Relaxed structures: Pnma CaSc2O4(001) on F-43m BP(110)

1 cell of CaSc2O4(001) on 2 of BP(110), with [010] along [1-10]; the film is strained by +2.0% and −3.9% in the plane and +0.6% along its normal. The learned potential PET-MAD placed the film on the substrate, for up to three pairs of terminations. DFT then relaxed up to 6 Å on each side of the interface, with the rest of the substrate held and the rest of the film rigid, and the same atoms of each slab alone.

The interface (28 B, 8 Ca, 32 O, 28 P and 16 Sc atoms), relaxed in r2SCAN+rVV10:
112
Lattice="3.201 0 0 0 9.0539 0 0 0 57.6" pbc="T T F"
P 0.001 1.087 7.003
P 0.001 5.614 7.003
B 1.602 2.029 7.474
B 1.602 6.556 7.474
B 0 0.004 8.722
P 1.601 3.427 8.744
B 0 4.531 8.722
P 1.601 7.954 8.744
P 0.001 1.128 10.342
P 0.001 5.655 10.342
B 1.602 2.262 10.355
B 1.602 6.789 10.355
B 0 0 11.948
P 1.601 3.395 11.948
B 0 4.527 11.948
P 1.601 7.922 11.948
P 0 1.132 13.549
B 1.601 2.264 13.549
P 0 5.659 13.549
B 1.601 6.79 13.549
B 0 0 15.149
P 1.601 3.395 15.149
B 0 4.527 15.149
P 1.601 7.922 15.149
P 0 1.132 16.75
B 1.601 2.264 16.75
P 0 5.659 16.75
B 1.601 6.79 16.75
B 0 0 18.35
P 1.601 3.395 18.35
B 0 4.527 18.35
P 1.601 7.922 18.35
P 0 1.132 19.951
B 1.601 2.264 19.951
P 0 5.659 19.951
B 1.601 6.79 19.951
B 0 0 21.551
P 1.601 3.395 21.551
B 0 4.527 21.551
P 1.601 7.922 21.551
B 1.6 6.793 23.137
P 3.201 1.135 23.158
B 1.6 2.263 23.171
P 3.201 5.657 23.152
P 1.6 7.932 24.722
B 3.2 0.014 24.76
P 1.6 3.399 24.787
B 3.2 4.522 24.757
P 3.2 5.67 26.33
B 1.599 6.766 26.258
P 3.2 1.145 26.392
B 1.599 2.265 26.444
P 1.599 7.832 27.834
P 1.599 3.586 27.912
B 3.2 8.979 27.907
B 3.2 4.642 27.972
O 3.2 0.523 29.263
O 1.599 2.933 29.548
Ca 3.2 7.053 29.967
Sc 1.599 0.99 30.417
Sc 3.2 4.096 30.419
O 1.599 5.451 30.79
O 1.599 8.238 31.466
O 3.2 1.563 31.788
O 3.2 4.189 32.536
Sc 1.599 5.579 32.859
Sc 3.2 8.729 32.855
Ca 1.599 2.606 33.37
O 3.2 6.812 33.59
O 1.599 0.252 34.036
O 1.599 4.756 34.799
O 3.2 2.277 35.257
Ca 1.599 7.13 35.492
Sc 1.599 1.071 35.99
Sc 3.199 4.212 35.998
O 3.2 8.737 36.348
O 3.199 6.055 36.997
O 1.597 3.737 37.429
O 1.599 1.055 38.08
Sc 1.598 5.58 38.428
Sc 3.199 8.722 38.437
Ca 3.199 2.662 38.932
O 1.598 7.515 39.168
O 3.199 5.035 39.624
O 3.2 0.507 40.386
O 1.599 2.989 40.843
Ca 3.2 7.19 41.078
Sc 1.599 1.054 41.582
Sc 3.2 4.195 41.572
O 1.599 5.584 41.931
O 1.599 8.265 42.58
O 0 1.529 43.014
O 3.2 4.211 43.661
Sc 1.599 5.598 44.02
Sc 3.2 8.74 44.013
Ca 1.599 2.604 44.518
O 3.2 6.805 44.752
O 1.6 0.23 45.211
O 1.6 4.746 45.927
O 3.2 2.244 46.387
Ca 1.599 7.077 46.671
Sc 3.2 4.213 47.118
Sc 1.599 1.082 47.152
O 3.2 8.726 47.472
O 3.2 6.025 48.136
O 1.6 3.544 48.432
O 1.599 0.904 49.411
Sc 3.2 8.348 49.448
Sc 1.6 5.396 49.718
Ca 0 2.553 49.816
O 1.599 7.383 50.13
O 0 4.591 50.6

The strained slab of Pnma CaSc2O4(001) alone (8 Ca, 32 O and 16 Sc atoms), relaxed in r2SCAN+rVV10:
56
Lattice="3.201 0 0 0 9.0539 0 0 0 34.56" pbc="T T F"
O 3.198 0.12 6.683
O 1.598 2.917 7.154
Ca 3.198 7.148 7.468
Sc 1.598 0.926 7.573
Sc 3.198 3.888 7.831
O 1.598 5.492 7.893
O 1.598 8.143 8.841
O 3.198 1.547 9.144
O 3.198 4.236 9.815
Sc 1.598 5.647 10.135
Sc 3.198 8.793 10.166
Ca 1.598 2.6 10.622
O 3.198 6.818 10.878
O 1.598 0.262 11.355
O 1.598 4.806 12.076
O 3.199 2.326 12.533
Ca 1.598 7.18 12.769
Sc 1.597 1.12 13.266
Sc 3.198 4.261 13.275
O 3.199 8.787 13.625
O 3.198 6.104 14.273
O 1.596 3.786 14.705
O 1.598 1.104 15.357
Sc 1.597 5.629 15.705
Sc 3.198 8.771 15.714
Ca 3.198 2.711 16.209
O 1.597 7.564 16.444
O 3.198 5.084 16.901
O 3.199 0.557 17.663
O 1.598 3.038 18.119
Ca 3.199 7.24 18.355
Sc 3.199 4.245 18.849
Sc 1.598 1.104 18.859
O 1.598 5.633 19.208
O 1.598 8.315 19.857
O 3.2 1.578 20.291
O 3.199 4.26 20.937
Sc 1.598 5.647 21.297
Sc 3.199 8.79 21.289
Ca 1.598 2.654 21.794
O 3.199 6.854 22.028
O 1.599 0.279 22.487
O 1.599 4.795 23.203
O 3.199 2.293 23.664
Ca 1.598 7.126 23.948
Sc 1.598 1.131 24.429
Sc 3.199 4.262 24.395
O 3.199 8.775 24.749
O 3.199 6.074 25.413
O 1.599 3.594 25.709
O 1.598 0.953 26.688
Sc 3.199 8.397 26.725
Sc 1.599 5.446 26.994
Ca 3.2 2.602 27.093
O 1.597 7.432 27.407
O 3.2 4.64 27.876
